Relaxed structures: R-3c AlF3(01-12) on P2/c InNbO4(010)

1 cell of AlF3(01-12) on 1 of InNbO4(010), with [2-1-10] along [100]; the film is strained by +3.4% and +0.8% in the plane and +0.2% along its normal. The learned potential PET-MAD placed the film on the substrate, for up to three pairs of terminations. DFT then relaxed up to 6 Å on each side of the interface, with the rest of the substrate held and the rest of the film rigid, and the same atoms of each slab alone.

The interface (12 Al, 36 F, 8 In, 8 Nb and 32 O atoms), relaxed in r2SCAN+rVV10:
96
Lattice="4.8492 0 0 0.092 5.1455 0 0 0 57.6" pbc="T T F"
O 3.589 0.301 7.287
O 1.299 2.284 7.289
In 4.914 3.867 7.873
Nb 2.443 1.291 8.381
O 3.533 2.829 8.944
O 1.451 4.896 8.945
O 3.486 0.286 10.085
O 1.409 2.29 10.085
Nb 2.494 3.861 10.574
In 0.023 1.287 11.324
O 3.738 3.071 11.729
O 1.246 4.646 11.729
O 3.691 0.507 13.069
O 1.204 2.065 13.069
In 0.069 3.859 13.44
Nb 2.448 1.286 14.247
O 3.522 2.887 14.692
O 1.465 4.831 14.692
O 3.476 0.314 15.867
O 1.419 2.259 15.867
Nb 2.494 3.859 16.312
In 0.023 1.286 17.119
O 3.737 3.08 17.491
O 1.25 4.638 17.491
O 3.691 0.507 18.852
O 1.204 2.065 18.852
In 0.069 3.859 19.223
Nb 2.448 1.286 20.03
O 3.522 2.887 20.476
O 1.465 4.831 20.476
O 3.476 0.314 21.65
O 1.419 2.259 21.65
Nb 2.494 3.859 22.096
In 0.023 1.286 22.902
O 3.737 3.08 23.274
O 1.25 4.638 23.274
O 3.707 0.513 24.576
O 1.208 2.087 24.654
In 4.862 3.85 25.033
Nb 2.442 1.239 25.767
O 1.564 4.749 26.134
O 3.662 2.734 26.412
O 3.539 0.145 27.245
O 1.556 2.19 27.512
Nb 2.496 3.885 27.979
In 4.715 1.372 28.394
O 1.021 4.659 28.622
O 3.726 2.991 29.358
F 2.913 0.369 29.7
F 0.641 1.525 30.664
F 0.964 4.089 31.007
Al 4.344 2.994 31.156
Al 2.018 0.37 31.253
F 3.01 1.842 31.621
F 3.392 4.37 31.751
F 1.43 0.393 32.936
F 4.889 2.767 32.897
F 3.024 3.912 34.315
F 3.336 1.332 34.361
Al 4.4 2.788 34.639
Al 1.921 0.228 34.664
F 0.606 4.251 34.932
F 0.917 1.683 35.025
F 2.38 0.13 36.39
F 3.937 2.755 36.39
F 0.526 1.136 37.769
F 0.988 3.713 37.801
Al 1.924 0.051 38.12
Al 4.4 2.624 38.117
F 2.957 1.538 38.411
F 3.416 4.107 38.455
F 4.847 2.499 39.853
F 1.555 5.124 39.853
F 2.993 3.505 41.232
F 3.362 0.936 41.264
Al 4.391 2.42 41.583
Al 2.017 4.993 41.58
F 0.942 1.331 41.917
F 0.575 3.908 41.874
F 3.93 2.347 43.316
F 2.465 4.868 43.315
F 0.519 0.729 44.695
F 0.98 3.306 44.727
Al 2.014 4.788 45.013
Al 4.399 2.212 45.086
F 2.962 1.113 45.358
F 3.399 3.691 45.398
F 1.495 4.748 46.714
F 4.821 2.115 46.853
F 3.118 3.329 48.237
F 3.302 0.635 48.28
Al 2.001 4.682 48.372
Al 4.416 2.1 48.71
F 0.939 0.893 48.927
F 0.762 3.529 48.892
F 3.931 2.094 50.306

The strained slab of R-3c AlF3(01-12) alone (12 Al and 36 F atoms), relaxed in r2SCAN+rVV10:
48
Lattice="4.8492 0 0 0.092 5.1455 0 0 0 34.56" pbc="T T F"
F 2.41 0.321 6.844
F 0.568 1.547 8.209
F 0.82 4.057 8.255
Al 1.932 0.332 8.435
F 3.053 1.792 8.849
Al 4.436 2.897 8.758
F 3.317 4.244 8.911
F 1.526 0.324 10.278
F 0.086 2.818 10.416
F 3.065 3.92 11.738
F 3.353 1.352 11.782
Al 1.946 0.227 12.044
Al 4.42 2.797 12.123
F 0.933 1.667 12.439
F 0.639 4.254 12.382
F 2.383 0.134 13.824
F 3.941 2.759 13.825
F 0.529 1.141 15.204
F 0.991 3.717 15.236
Al 1.928 0.056 15.555
Al 4.403 2.628 15.552
F 2.96 1.543 15.846
F 3.419 4.112 15.889
F 4.85 2.503 17.287
F 1.559 5.128 17.287
F 3.366 0.941 18.698
F 2.996 3.51 18.666
Al 4.394 2.425 19.017
Al 2.021 4.997 19.015
F 0.578 3.912 19.309
F 0.945 1.335 19.352
F 2.468 4.872 20.75
F 3.934 2.352 20.75
F 0.522 0.733 22.129
F 0.984 3.31 22.161
Al 2.017 4.793 22.447
Al 4.403 2.217 22.52
F 2.966 1.118 22.793
F 3.403 3.696 22.833
F 1.499 4.752 24.149
F 4.825 2.12 24.287
F 3.305 0.639 25.715
F 3.121 3.334 25.671
Al 2.005 4.686 25.807
Al 4.419 2.104 26.145
F 0.766 3.533 26.326
F 0.942 0.897 26.362
F 3.935 2.098 27.74
